Relaxed structures from a DFT study of the reaction O-H* + O-Hf(NEtMe)3* → (O)2Hf(NEtMe)2* + HNEtMe (later ligand exchange; following O-H* + Hf(NEtMe)4 → O-Hf(NEtMe)3* + HNEtMe; the grafted Hf is bonded to two O of the surface) on amorphous InGaZnO4 with 6.9 OH per nm²

They can include metastable forms and reference structures, such as a clean host or a free molecule. Learned potentials proposed many of the starting structures, and made any amorphous part.

A slab (C9Ga12H37HfIn12N3O55Zn12), relaxed in r2SCAN+rVV10 with the first 49 atoms held:
141
Lattice="10.829 0 0 0.3179 10.7511 0 0 0 30" pbc="T T F"
H 6.159 1.301 6.038
H 9.985 6.903 6
O 6.706 1.677 6.732
H 1.831 8.44 6.737
O 10.09 6.826 6.95
O 8.868 9.608 7.05
H 6.772 5.285 7.134
O 2.513 8.651 7.381
H 3.297 10.146 7.561
Zn 3.717 7.121 7.902
Zn 6.086 3.032 8.03
O 6.423 4.947 7.963
O 2.601 5.678 8.016
In 7.698 0.346 8.124
Zn 0.766 6.134 8.088
Ga 9.493 8.29 8.071
O 3.888 10.652 8.162
O 5.386 7.717 8.442
O 4.489 2.702 9.114
O 0.259 7.92 9.051
O 1.716 3.176 9.243
Zn 1.709 9.127 9.236
Ga 4.83 9.322 9.173
O 7.258 2.042 9.269
In 2.622 1.39 9.402
H 9.552 5.044 9.396
O 10.501 5.272 9.447
O 6.345 10.305 9.376
O 8.415 7.617 9.45
In 3.377 4.463 9.578
In 6.727 6.307 9.645
O 9.246 10.389 9.787
O 0.994 0.127 9.881
O 3.435 8.629 10.243
In 5.629 1.426 10.6
O 8.09 4.944 10.619
O 4.987 5.459 10.582
Ga 10.218 0.599 10.681
O 9.913 2.411 10.734
Zn 8.079 2.971 10.749
In 10.23 7.105 10.838
In 7.68 9.351 10.783
In 0.573 3.853 10.89
O 3.678 0.929 11.12
O 2.184 5.177 11.183
Zn 4.381 7.154 11.381
O 6.287 7.765 11.385
O 6.467 2.804 11.964
Zn 2.419 8.977 11.968
O 0.563 8.513 11.87
O 6.581 0.076 11.978
O 1.544 2.324 12.18
O 10.409 5.55 12.204
Zn 5.682 4.583 12.282
Ga 8.691 4.986 12.439
O 8.757 8.317 12.438
O 9.988 0.356 12.532
Ga 2.925 1.225 12.857
O 3.271 7.332 12.898
Ga 7.111 7.544 13.082
Ga 10.252 9.341 13.051
O 8.916 3.308 13.177
O 7.188 5.721 13.211
In 2.26 5.434 13.302
O 3.035 10.145 13.298
In 10.784 2.211 13.535
In 6.542 1.275 13.6
O 4.259 4.642 13.636
O 4.439 1.688 13.892
Zn 4.096 8.586 14.145
O 5.988 8.479 14.178
O 0.965 4.08 14.456
O 1.607 1.311 14.677
Ga 4.772 3.3 14.745
O 10.794 9.568 14.793
Zn 1.846 10.185 14.932
O 6.612 2.96 14.988
Ga 8.406 3.395 14.984
O 1.369 6.544 14.96
O 7.386 0.038 15.075
O 9.675 2.1 15.415
H 1.886 7.235 15.41
O 9.121 4.978 15.511
O 8.329 7.984 15.546
Ga 6.952 9.198 15.586
Zn 9.202 0.294 15.675
O 2.963 8.794 15.749
Ga 0.225 5.316 15.923
In 1.631 2.739 16.141
O 3.766 3.259 16.315
Zn 10.233 8.459 16.299
Ga 8.454 6.392 16.506
H 3.539 8.961 16.509
H 3.858 4.042 16.871
O 10.239 6.723 17.003
O 5.778 9.159 16.985
O 0.815 4.196 17.253
O 10.024 10.143 17.326
H 8.549 3.49 17.542
O 7.007 6.008 17.494
H 2.285 0.568 17.557
H 6.476 6.807 17.604
O 1.533 1.163 17.652
H 2.085 7.509 17.729
H 5.998 9.799 17.669
H 8.071 1.846 18.007
C 8.182 2.874 18.365
H 10.821 3.083 18.362
H 7.199 3.253 18.643
Hf 10.737 0.194 18.752
C 2.139 7.26 18.791
H 1.727 6.256 18.907
H 3.191 7.243 19.085
H 3.802 9.479 19.083
H 8.065 10.587 19.063
N 10.492 2.478 19.151
H 0.273 8.138 19.37
N 1.695 9.666 19.374
C 9.148 2.973 19.526
C 1.335 8.268 19.606
H 2.934 0.283 19.722
C 3.063 9.958 19.745
H 9.234 4.021 19.839
H 1.617 2.419 19.939
C 8.317 10.443 20.116
C 0.619 2.734 20.246
N 9.75 10.567 20.307
H 8.804 2.389 20.382
H 7.939 9.451 20.4
H 0.656 3.801 20.484
H 7.433 0.435 20.703
H 1.445 8.036 20.679
H 3.284 9.609 20.766
H 0.315 2.185 21.14
C 10.133 10.484 21.706
H 10.097 8.322 21.839
H 0.393 10.589 21.767
H 9.384 0.578 22.276
C 9.736 9.183 22.404
H 8.654 9.092 22.51
H 10.168 9.147 23.406

A slab (C9Ga12H37HfIn12N3O55Zn12), relaxed in r2SCAN+rVV10 with the first 49 atoms held:
141
Lattice="10.829 0 0 0.3179 10.7511 0 0 0 30" pbc="T T F"
H 6.159 1.301 6.038
H 9.985 6.903 6
O 6.706 1.677 6.732
H 1.831 8.44 6.737
O 10.09 6.826 6.95
O 8.868 9.608 7.05
H 6.772 5.285 7.134
O 2.513 8.651 7.381
H 3.297 10.146 7.561
Zn 3.717 7.121 7.902
Zn 6.086 3.032 8.03
O 6.423 4.947 7.963
O 2.601 5.678 8.016
In 7.698 0.346 8.124
Zn 0.766 6.134 8.088
Ga 9.493 8.29 8.071
O 3.888 10.652 8.162
O 5.386 7.717 8.442
O 4.489 2.702 9.114
O 0.259 7.92 9.051
O 1.716 3.176 9.243
Zn 1.709 9.127 9.236
Ga 4.83 9.322 9.173
O 7.258 2.042 9.269
In 2.622 1.39 9.402
H 9.552 5.044 9.396
O 10.501 5.272 9.447
O 6.345 10.305 9.376
O 8.415 7.617 9.45
In 3.377 4.463 9.578
In 6.727 6.307 9.645
O 9.246 10.389 9.787
O 0.994 0.127 9.881
O 3.435 8.629 10.243
In 5.629 1.426 10.6
O 8.09 4.944 10.619
O 4.987 5.459 10.582
Ga 10.218 0.599 10.681
O 9.913 2.411 10.734
Zn 8.079 2.971 10.749
In 10.23 7.105 10.838
In 7.68 9.351 10.783
In 0.573 3.853 10.89
O 3.678 0.929 11.12
O 2.184 5.177 11.183
Zn 4.381 7.154 11.381
O 6.287 7.765 11.385
O 6.467 2.804 11.964
Zn 2.419 8.977 11.968
O 0.565 8.512 11.867
O 6.587 0.081 11.976
O 1.54 2.328 12.186
O 10.412 5.552 12.206
Zn 5.686 4.583 12.278
Ga 8.691 4.992 12.435
O 8.761 8.315 12.434
O 9.986 0.356 12.531
Ga 2.918 1.221 12.854
O 3.27 7.332 12.898
Ga 10.254 9.341 13.047
Ga 7.112 7.552 13.084
O 8.919 3.317 13.177
O 7.192 5.727 13.216
In 2.257 5.436 13.299
O 3.03 10.146 13.298
In 10.778 2.205 13.538
In 6.523 1.256 13.612
O 4.258 4.647 13.628
O 4.427 1.687 13.899
Zn 4.101 8.583 14.146
O 5.993 8.51 14.153
O 0.955 4.079 14.463
O 1.597 1.307 14.677
Ga 4.763 3.303 14.735
O 10.791 9.565 14.789
Zn 1.846 10.181 14.939
O 6.601 2.96 14.991
Ga 8.397 3.386 14.974
O 1.391 6.53 14.976
O 7.35 0.022 15.1
O 9.652 2.082 15.413
H 1.902 7.23 15.42
O 8.318 7.977 15.548
O 9.107 4.954 15.555
Ga 6.921 9.179 15.624
Zn 9.167 0.279 15.687
O 2.975 8.802 15.753
Ga 0.232 5.303 15.927
In 1.635 2.726 16.143
O 3.754 3.31 16.308
Zn 10.241 8.46 16.295
Ga 8.471 6.405 16.508
H 3.577 8.989 16.491
H 3.773 4.149 16.784
O 10.256 6.722 16.998
O 5.763 9.15 17.024
O 0.815 4.181 17.259
O 10.048 10.137 17.325
O 6.994 6.246 17.531
H 5.903 8.311 17.485
H 2.343 0.584 17.579
H 8.497 3.447 17.605
O 1.569 1.153 17.653
H 2.142 7.492 17.706
H 8.114 1.78 18.063
H 6.999 5.475 18.103
C 8.191 2.805 18.435
H 10.834 3.068 18.365
Hf 10.778 0.169 18.749
H 7.193 3.102 18.763
C 2.194 7.239 18.767
H 1.79 6.231 18.882
H 3.848 9.512 19.034
H 3.247 7.23 19.064
H 8.091 10.491 19.104
N 10.528 2.458 19.16
H 0.322 8.104 19.349
N 1.736 9.639 19.358
C 9.188 2.928 19.569
C 1.384 8.24 19.585
H 2.957 0.268 19.748
C 3.106 9.939 19.724
H 1.67 2.432 19.9
H 9.264 3.977 19.883
C 0.676 2.728 20.234
C 8.372 10.405 20.155
N 9.808 10.545 20.318
H 8.875 2.337 20.432
H 0.699 3.795 20.475
H 8.006 9.428 20.496
H 7.494 0.421 20.719
H 1.497 8.004 20.658
H 3.341 9.551 20.727
H 0.403 2.171 21.133
C 10.22 10.492 21.709
H 0.481 10.608 21.746
H 10.209 8.334 21.883
H 9.475 0.592 22.273
C 9.853 9.201 22.441
H 8.775 9.102 22.575
H 10.31 9.189 23.432

A slab (C9Ga12H37HfIn12N3O55Zn12), relaxed in r2SCAN+rVV10 with the first 49 atoms held:
141
Lattice="10.829 0 0 0.3179 10.7511 0 0 0 30" pbc="T T F"
H 6.159 1.301 6.038
H 9.985 6.903 6
O 6.706 1.677 6.732
H 1.831 8.44 6.737
O 10.09 6.826 6.95
O 8.868 9.608 7.05
H 6.772 5.285 7.134
O 2.513 8.651 7.381
H 3.297 10.146 7.561
Zn 3.717 7.121 7.902
Zn 6.086 3.032 8.03
O 6.423 4.947 7.963
O 2.601 5.678 8.016
In 7.698 0.346 8.124
Zn 0.766 6.134 8.088
Ga 9.493 8.29 8.071
O 3.888 10.652 8.162
O 5.386 7.717 8.442
O 4.489 2.702 9.114
O 0.259 7.92 9.051
O 1.716 3.176 9.243
Zn 1.709 9.127 9.236
Ga 4.83 9.322 9.173
O 7.258 2.042 9.269
In 2.622 1.39 9.402
H 9.552 5.044 9.396
O 10.501 5.272 9.447
O 6.345 10.305 9.376
O 8.415 7.617 9.45
In 3.377 4.463 9.578
In 6.727 6.307 9.645
O 9.246 10.389 9.787
O 0.994 0.127 9.881
O 3.435 8.629 10.243
In 5.629 1.426 10.6
O 8.09 4.944 10.619
O 4.987 5.459 10.582
Ga 10.218 0.599 10.681
O 9.913 2.411 10.734
Zn 8.079 2.971 10.749
In 10.23 7.105 10.838
In 7.68 9.351 10.783
In 0.573 3.853 10.89
O 3.678 0.929 11.12
O 2.184 5.177 11.183
Zn 4.381 7.154 11.381
O 6.287 7.765 11.385
O 6.467 2.804 11.964
Zn 2.419 8.977 11.968
O 0.556 8.523 11.865
O 6.568 0.072 11.975
O 1.537 2.365 12.25
O 10.422 5.545 12.209
Zn 5.687 4.583 12.281
Ga 8.696 4.99 12.427
O 9.995 0.357 12.535
O 8.75 8.312 12.455
Ga 2.92 1.224 12.851
O 3.291 7.35 12.898
Ga 7.094 7.541 13.08
Ga 10.25 9.339 13.066
O 8.936 3.328 13.189
O 7.194 5.716 13.216
In 2.281 5.456 13.268
O 2.997 10.161 13.31
In 6.528 1.261 13.604
In 10.763 2.175 13.585
O 4.249 4.648 13.636
O 4.423 1.689 13.893
O 5.979 8.45 14.194
Zn 4.088 8.615 14.164
O 0.987 4.094 14.564
Ga 4.76 3.299 14.736
O 1.26 6.677 14.742
O 1.583 1.317 14.754
O 10.754 9.574 14.812
O 7.36 0.004 15.048
O 6.589 2.975 14.968
Ga 8.366 3.429 14.977
Zn 1.81 10.186 14.964
H 1.813 7.313 15.239
O 9.576 2.105 15.428
O 9.143 4.973 15.551
Ga 6.898 9.197 15.627
Zn 9.138 0.288 15.738
O 8.262 7.974 15.711
O 2.899 8.754 15.735
Ga 0.226 5.449 15.753
In 1.695 2.78 16.187
O 3.791 3.257 16.339
Zn 10.188 8.498 16.367
H 3.469 8.949 16.495
Ga 8.476 6.365 16.598
H 3.911 4.028 16.908
O 5.627 9.3 16.924
O 10.292 6.719 16.972
H 10.428 2.127 17.146
O 1.292 4.654 17.143
O 9.949 10.129 17.351
H 7.332 1.519 17.518
H 5.736 10.078 17.48
O 0.432 1.85 17.573
O 7.13 5.787 17.627
H 2.87 0.939 17.757
H 6.597 6.524 17.944
H 0.866 4.694 18.007
H 7.093 3.098 18.288
C 7.008 2.018 18.438
H 5.946 1.794 18.579
H 3.012 8.835 18.653
Hf 10.479 0.232 18.906
C 2.823 0.758 18.857
H 9.181 3.84 18.856
H 8.778 8.515 18.939
H 3.768 0.245 19.087
N 2.03 10.649 19.205
H 3.679 2.707 19.282
H 1.91 2.654 19.377
N 9.26 1.804 19.525
C 2.482 9.297 19.503
C 7.833 1.535 19.635
C 2.824 2.096 19.585
H 10.552 6.87 19.611
C 9.563 3.21 19.678
H 10.643 3.364 19.736
H 1.633 8.658 19.75
H 7.694 0.454 19.753
H 8.924 6.3 19.993
C 9.127 8.456 19.978
C 9.678 7.053 20.239
N 10.071 9.532 20.192
H 3.179 9.278 20.354
H 7.436 2.002 20.551
H 9.126 3.611 20.605
H 8.235 8.606 20.613
H 2.881 1.936 20.664
H 9.957 6.917 21.285
C 10.429 9.701 21.587
H 11.057 10.59 21.717
H 11 8.853 21.991
H 9.539 9.833 22.222

A slab (C9Ga12H37HfIn12N3O55Zn12), relaxed in r2SCAN+rVV10 with the first 49 atoms held:
141
Lattice="10.829 0 0 0.3179 10.7511 0 0 0 30" pbc="T T F"
H 6.159 1.301 6.038
H 9.985 6.903 6
O 6.706 1.677 6.732
H 1.832 8.44 6.737
O 10.09 6.826 6.95
O 8.868 9.608 7.05
H 6.772 5.285 7.134
O 2.513 8.651 7.381
H 3.297 10.146 7.561
Zn 3.717 7.121 7.902
Zn 6.086 3.032 8.03
O 6.423 4.947 7.963
O 2.601 5.678 8.016
In 7.698 0.346 8.124
Zn 0.766 6.134 8.088
Ga 9.493 8.29 8.071
O 3.888 10.652 8.162
O 5.386 7.717 8.442
O 4.489 2.702 9.114
O 0.259 7.92 9.051
O 1.716 3.176 9.243
Zn 1.709 9.127 9.236
Ga 4.83 9.322 9.173
O 7.258 2.042 9.269
In 2.622 1.39 9.402
H 9.552 5.044 9.396
O 10.501 5.272 9.447
O 8.415 7.617 9.45
O 6.345 10.305 9.376
In 3.377 4.463 9.578
In 6.727 6.307 9.645
O 9.246 10.39 9.787
O 0.994 0.127 9.881
O 3.435 8.628 10.243
In 5.629 1.426 10.6
O 8.09 4.944 10.619
O 4.987 5.459 10.582
Ga 10.218 0.599 10.681
O 9.913 2.411 10.734
Zn 8.079 2.971 10.749
In 10.23 7.105 10.838
In 7.68 9.351 10.783
In 0.573 3.853 10.89
O 3.678 0.929 11.12
O 2.184 5.177 11.183
Zn 4.381 7.154 11.381
O 6.286 7.765 11.385
O 6.467 2.804 11.964
Zn 2.419 8.978 11.968
O 0.553 8.518 11.879
O 6.561 0.06 11.978
O 1.533 2.337 12.107
O 10.393 5.542 12.202
Zn 5.676 4.565 12.284
Ga 8.676 4.983 12.43
O 9.964 0.337 12.528
O 8.752 8.32 12.487
Ga 2.887 1.198 12.879
O 3.32 7.334 12.905
Ga 7.09 7.545 13.058
Ga 10.283 9.335 13.111
O 8.916 3.315 13.198
O 7.182 5.721 13.212
In 2.332 5.434 13.255
O 3.036 10.118 13.329
In 10.754 2.172 13.449
In 6.515 1.228 13.614
O 4.289 4.638 13.67
O 4.435 1.681 13.897
Zn 4.086 8.635 14.175
O 6.002 8.372 14.262
O 0.954 4.064 14.443
O 1.617 1.356 14.491
O 1.223 6.629 14.646
Ga 4.751 3.274 14.789
O 10.744 9.57 14.88
O 6.609 2.887 15.003
Ga 8.395 3.371 14.995
O 7.744 10.704 15.038
H 1.721 7.301 15.152
Zn 1.847 10.313 15.236
O 9.707 2.11 15.439
O 9.056 4.999 15.545
H 5.878 6.084 15.463
Ga 10.982 5.361 15.59
Zn 9.208 0.299 15.738
O 2.874 8.698 15.729
Ga 6.926 9.178 15.664
O 8.229 7.904 15.965
In 1.462 2.626 16.124
O 3.599 3.266 16.276
O 6.198 5.699 16.289
Zn 10.138 8.393 16.356
Ga 7.957 6.167 16.528
H 3.387 8.79 16.542
H 3.708 4.061 16.813
O 10.598 6.673 16.937
O 1.432 0.711 17.021
O 5.695 9.421 16.98
O 0.683 4.265 17.147
H 5.552 10.354 17.163
H 6.777 3.726 17.36
H 2.473 6.336 17.417
O 9.938 10.085 17.406
H 0.699 0.477 17.605
H 8.314 3.194 18.09
H 9.252 10.094 18.078
H 4.009 6.68 18.21
H 10.223 2.213 18.29
C 7.322 3.6 18.296
N 8.37 5.869 18.448
C 3.005 6.281 18.371
Hf 10.623 5.359 18.581
H 3.094 5.23 18.666
H 6.785 2.857 18.89
H 7.237 7.648 18.859
H 8.999 7.861 18.853
C 7.412 4.909 19.056
H 6.418 5.375 19.091
C 8.191 7.176 19.126
H 2.225 8.13 19.151
C 10.283 2.295 19.378
C 2.28 7.069 19.451
H 0.32 1.699 19.702
N 0.945 6.572 19.745
H 9.384 1.807 19.79
N 10.376 3.681 19.781
H 7.729 4.725 20.089
H 8.204 7.044 20.214
H 2.883 7.044 20.372
H 0.376 8.327 20.785
C 0.398 7.233 20.91
H 10.199 6.915 21.107
C 10.404 3.809 21.232
H 1.68 4.204 21.461
H 10.118 4.829 21.517
H 1.264 2.492 21.618
H 9.638 3.154 21.679
H 0.98 7.014 21.818
C 0.937 3.506 21.853
H 0.904 3.605 22.941

A slab (C6Ga12H28HfIn12N2O55Zn12), relaxed in r2SCAN+rVV10 with the first 49 atoms held:
128
Lattice="10.829 0 0 0.3179 10.7511 0 0 0 30" pbc="T T F"
H 6.159 1.301 6.038
H 9.985 6.903 6
O 6.706 1.677 6.732
H 1.832 8.44 6.737
O 10.09 6.826 6.95
O 8.868 9.608 7.05
H 6.772 5.285 7.134
O 2.513 8.651 7.381
H 3.297 10.146 7.561
Zn 3.717 7.121 7.902
Zn 6.086 3.032 8.03
O 6.423 4.947 7.963
O 2.601 5.678 8.016
In 7.698 0.346 8.124
Zn 0.766 6.134 8.088
Ga 9.493 8.29 8.071
O 3.888 10.652 8.162
O 5.386 7.717 8.442
O 4.489 2.702 9.114
O 0.259 7.92 9.051
O 1.716 3.176 9.243
Zn 1.709 9.127 9.236
Ga 4.83 9.322 9.173
O 7.258 2.042 9.269
In 2.622 1.39 9.402
H 9.552 5.044 9.396
O 10.501 5.272 9.447
O 8.415 7.617 9.45
O 6.345 10.305 9.376
In 3.377 4.463 9.578
In 6.727 6.307 9.645
O 9.246 10.39 9.787
O 0.994 0.127 9.881
O 3.435 8.628 10.243
In 5.629 1.426 10.6
O 8.09 4.944 10.619
O 4.987 5.459 10.582
Ga 10.218 0.599 10.681
O 9.913 2.411 10.734
Zn 8.079 2.971 10.749
In 10.23 7.105 10.838
In 7.68 9.351 10.783
In 0.573 3.853 10.89
O 3.678 0.929 11.12
O 2.184 5.177 11.183
Zn 4.381 7.154 11.381
O 6.286 7.765 11.385
O 6.467 2.804 11.964
Zn 2.419 8.978 11.968
O 0.553 8.513 11.889
O 6.582 0.073 11.978
O 1.532 2.325 12.094
O 10.393 5.542 12.204
Zn 5.675 4.568 12.29
Ga 8.675 4.985 12.436
O 9.956 0.341 12.527
O 8.749 8.314 12.494
Ga 2.883 1.189 12.871
O 3.324 7.336 12.906
Ga 7.081 7.535 13.063
Ga 10.274 9.339 13.107
O 8.895 3.3 13.186
O 7.167 5.712 13.2
In 2.342 5.434 13.255
O 3.033 10.115 13.33
In 10.749 2.182 13.434
In 6.546 1.262 13.608
O 4.272 4.603 13.662
O 4.448 1.643 13.884
Zn 4.097 8.637 14.176
O 6.017 8.404 14.251
O 0.963 4.061 14.414
O 1.607 1.355 14.482
O 1.333 6.606 14.745
Ga 4.705 3.229 14.772
O 10.748 9.598 14.87
O 6.594 2.958 15.026
Ga 8.395 3.42 14.99
O 7.748 10.742 15.047
H 1.839 7.287 15.239
Zn 1.867 10.312 15.224
O 9.712 2.157 15.443
O 9.082 5.082 15.394
Ga 0.219 5.344 15.596
Zn 9.205 0.346 15.741
O 2.88 8.695 15.737
Ga 6.892 9.229 15.664
In 1.394 2.591 16.132
O 8.199 7.988 16.07
O 3.558 3.198 16.261
Zn 10.232 8.485 16.389
H 3.434 8.842 16.518
Ga 8.552 6.332 16.704
O 5.541 9.502 16.844
H 3.672 3.932 16.875
O 10.465 6.676 16.915
O 1.393 0.689 17.026
O 0.681 4.259 17.141
H 5.508 10.403 17.176
O 9.991 10.15 17.396
H 0.635 0.432 17.571
H 9.347 10.147 18.11
O 8.423 5.479 18.268
H 8.239 1.665 18.412
H 1.87 6.676 18.392
Hf 10.331 5.018 18.638
H 0.593 8.747 19.01
H 2.346 8.981 19.089
C 1.699 6.937 19.445
C 8.229 1.551 19.501
C 1.503 8.448 19.537
H 8.931 0.761 19.777
H 7.23 1.234 19.809
H 0.248 1.596 19.844
N 9.907 3.385 19.771
H 7.857 3.627 19.904
N 0.586 6.144 19.948
H 2.618 6.659 19.987
H 1.141 3.103 20.056
C 8.606 2.875 20.163
C 0.191 2.604 20.279
H 1.416 8.778 20.574
H 8.575 2.746 21.257
H 0.136 2.49 21.372
C 0.424 6.226 21.385
H 10.508 5.499 21.716
H 10.922 7.215 21.725
H 1.368 6.001 21.905

A slab (C6Ga12H28HfIn12N2O55Zn12), relaxed in r2SCAN+rVV10 with the first 49 atoms held:
128
Lattice="10.829 0 0 0.3179 10.7511 0 0 0 30" pbc="T T F"
H 6.159 1.301 6.038
H 9.985 6.903 6
O 6.706 1.677 6.732
H 1.832 8.44 6.737
O 10.09 6.826 6.95
O 8.868 9.608 7.05
H 6.772 5.285 7.134
O 2.513 8.651 7.381
H 3.297 10.146 7.561
Zn 3.717 7.121 7.902
Zn 6.086 3.032 8.03
O 6.423 4.947 7.963
O 2.601 5.678 8.016
In 7.698 0.346 8.124
Zn 0.766 6.134 8.088
Ga 9.493 8.29 8.071
O 3.888 10.652 8.162
O 5.386 7.717 8.442
O 4.489 2.702 9.114
O 0.259 7.92 9.051
O 1.716 3.176 9.243
Zn 1.709 9.127 9.236
Ga 4.83 9.322 9.173
O 7.258 2.042 9.269
In 2.622 1.39 9.402
H 9.552 5.044 9.396
O 10.501 5.272 9.447
O 8.415 7.617 9.45
O 6.345 10.305 9.376
In 3.377 4.463 9.578
In 6.727 6.307 9.645
O 9.246 10.39 9.787
O 0.994 0.127 9.881
O 3.435 8.628 10.243
In 5.629 1.426 10.6
O 8.09 4.944 10.619
O 4.987 5.459 10.582
Ga 10.218 0.599 10.681
O 9.913 2.411 10.734
Zn 8.079 2.971 10.749
In 10.23 7.105 10.838
In 7.68 9.351 10.783
In 0.573 3.853 10.89
O 3.678 0.929 11.12
O 2.184 5.177 11.183
Zn 4.381 7.154 11.381
O 6.286 7.765 11.385
O 6.467 2.804 11.964
Zn 2.419 8.978 11.968
O 0.551 8.512 11.895
O 6.581 0.072 11.979
O 1.532 2.321 12.09
O 10.392 5.541 12.202
Zn 5.675 4.568 12.289
Ga 8.675 4.985 12.437
O 9.957 0.338 12.528
O 8.747 8.315 12.499
Ga 2.883 1.189 12.87
O 3.327 7.337 12.908
Ga 7.079 7.535 13.062
Ga 10.273 9.338 13.115
O 8.893 3.294 13.181
O 7.164 5.711 13.197
In 2.342 5.438 13.252
O 3.032 10.115 13.331
In 10.747 2.181 13.428
In 6.547 1.263 13.608
O 4.273 4.606 13.662
O 4.448 1.644 13.886
Zn 4.096 8.64 14.18
O 6.018 8.4 14.256
O 0.969 4.07 14.398
O 1.601 1.354 14.479
O 1.317 6.628 14.727
Ga 4.707 3.232 14.772
O 10.737 9.601 14.884
O 6.596 2.962 15.026
Ga 8.396 3.425 14.986
O 7.747 10.744 15.052
H 1.827 7.296 15.233
Zn 1.859 10.313 15.228
O 9.088 5.098 15.35
O 9.713 2.167 15.45
Ga 0.217 5.359 15.576
O 2.88 8.702 15.743
Ga 6.886 9.232 15.668
Zn 9.198 0.358 15.759
In 1.395 2.6 16.119
O 8.185 7.993 16.107
O 3.56 3.2 16.261
Zn 10.221 8.49 16.406
H 3.439 8.859 16.518
Ga 8.552 6.321 16.685
O 5.53 9.518 16.841
H 3.664 3.942 16.867
O 10.45 6.671 16.921
O 1.392 0.701 17.023
O 0.7 4.284 17.109
H 5.479 10.431 17.137
O 9.98 10.161 17.42
H 0.646 0.455 17.589
H 9.335 10.126 18.133
O 8.398 5.372 18.194
Hf 10.288 4.919 18.609
H 1.827 6.546 18.554
H 8.594 1.581 18.996
H 0.564 8.664 19.006
H 7.854 3.195 19.102
H 1.832 2.841 19.157
H 2.308 8.85 19.245
C 8.588 2.532 19.558
N 9.906 3.144 19.561
C 1.569 6.836 19.582
C 1.41 8.354 19.623
H 10.822 1.266 19.754
N 0.388 6.09 19.991
C 10.858 2.268 20.221
C 1.46 2.778 20.184
H 2.428 6.546 20.211
H 8.254 2.296 20.579
H 1.538 3.768 20.639
H 1.235 8.711 20.639
H 2.119 2.098 20.725
H 10.555 2.114 21.27
C 10.898 6.221 21.395
H 10.087 5.539 21.66
H 10.578 7.234 21.671
H 0.936 5.969 22.026

A slab (C6Ga12H28HfIn12N2O55Zn12), relaxed in r2SCAN+rVV10 with the first 49 atoms held:
128
Lattice="10.829 0 0 0.3179 10.7511 0 0 0 30" pbc="T T F"
H 6.159 1.301 6.038
H 9.985 6.903 6
O 6.706 1.677 6.732
H 1.832 8.44 6.737
O 10.09 6.826 6.95
O 8.868 9.608 7.05
H 6.772 5.285 7.134
O 2.513 8.651 7.381
H 3.297 10.146 7.561
Zn 3.717 7.121 7.902
Zn 6.086 3.032 8.03
O 6.423 4.947 7.963
O 2.601 5.678 8.016
In 7.698 0.346 8.124
Zn 0.766 6.134 8.088
Ga 9.493 8.29 8.071
O 3.888 10.652 8.162
O 5.386 7.717 8.442
O 4.489 2.702 9.114
O 0.259 7.92 9.051
O 1.716 3.176 9.243
Zn 1.709 9.127 9.236
Ga 4.83 9.322 9.173
O 7.258 2.042 9.269
In 2.622 1.39 9.402
H 9.552 5.044 9.396
O 10.501 5.272 9.447
O 8.415 7.617 9.45
O 6.345 10.305 9.376
In 3.377 4.463 9.578
In 6.727 6.307 9.645
O 9.246 10.39 9.787
O 0.994 0.127 9.881
O 3.435 8.628 10.243
In 5.629 1.426 10.6
O 8.09 4.944 10.619
O 4.987 5.459 10.582
Ga 10.218 0.599 10.681
O 9.913 2.411 10.734
Zn 8.079 2.971 10.749
In 10.23 7.105 10.838
In 7.68 9.351 10.783
In 0.573 3.853 10.89
O 3.678 0.929 11.12
O 2.184 5.177 11.183
Zn 4.381 7.154 11.381
O 6.286 7.765 11.385
O 6.467 2.804 11.964
Zn 2.419 8.978 11.968
O 0.554 8.51 11.892
O 6.581 0.072 11.979
O 1.533 2.327 12.093
O 10.394 5.541 12.203
Zn 5.675 4.568 12.289
Ga 8.676 4.985 12.438
O 9.958 0.338 12.527
O 8.749 8.314 12.495
Ga 2.883 1.19 12.871
O 3.324 7.335 12.906
Ga 7.081 7.535 13.062
Ga 10.275 9.337 13.108
O 8.893 3.294 13.179
O 7.166 5.712 13.198
In 2.34 5.435 13.256
O 3.035 10.115 13.329
In 10.749 2.183 13.43
In 6.547 1.264 13.607
O 4.272 4.604 13.662
O 4.449 1.642 13.887
Zn 4.1 8.637 14.175
O 6.02 8.404 14.253
O 0.966 4.063 14.418
O 1.606 1.355 14.477
Ga 4.704 3.23 14.772
O 1.344 6.602 14.76
O 10.748 9.594 14.873
O 6.594 2.959 15.026
Ga 8.396 3.417 14.985
O 7.751 10.745 15.049
H 1.85 7.287 15.247
Zn 1.87 10.311 15.219
O 9.712 2.155 15.441
O 9.087 5.083 15.362
Ga 0.229 5.343 15.612
Zn 9.209 0.342 15.74
O 2.887 8.698 15.735
Ga 6.891 9.233 15.666
In 1.391 2.592 16.127
O 8.196 7.994 16.086
O 3.555 3.207 16.262
Zn 10.235 8.483 16.397
H 3.434 8.848 16.52
Ga 8.55 6.322 16.671
H 3.643 3.968 16.846
O 10.446 6.667 16.917
O 5.545 9.51 16.85
O 1.395 0.687 17.017
O 0.672 4.251 17.15
H 5.505 10.416 17.167
O 10.007 10.155 17.404
H 0.621 0.432 17.542
H 9.356 10.15 18.111
O 8.396 5.412 18.207
H 1.734 7.871 18.202
H 8.088 1.667 18.518
Hf 10.266 4.949 18.651
H 1.481 9.364 19.128
H 10.282 7.927 19.197
C 1.572 8.277 19.204
H 0.131 1.31 19.581
C 8.168 1.538 19.602
H 1.225 2.688 19.607
N 10.023 3.221 19.694
H 8.802 0.673 19.809
C 0.317 7.661 19.818
H 2.458 8.058 19.803
H 7.174 1.321 20
C 0.276 2.313 20.007
N 0.372 6.212 19.953
H 8.024 3.619 20.094
C 8.738 2.804 20.239
H 10.959 8.113 20.805
H 2.217 6.09 21.014
H 0.403 2.19 21.093
C 1.163 5.792 21.095
H 1.137 4.705 21.199
H 8.83 2.648 21.326
H 0.773 6.22 22.03
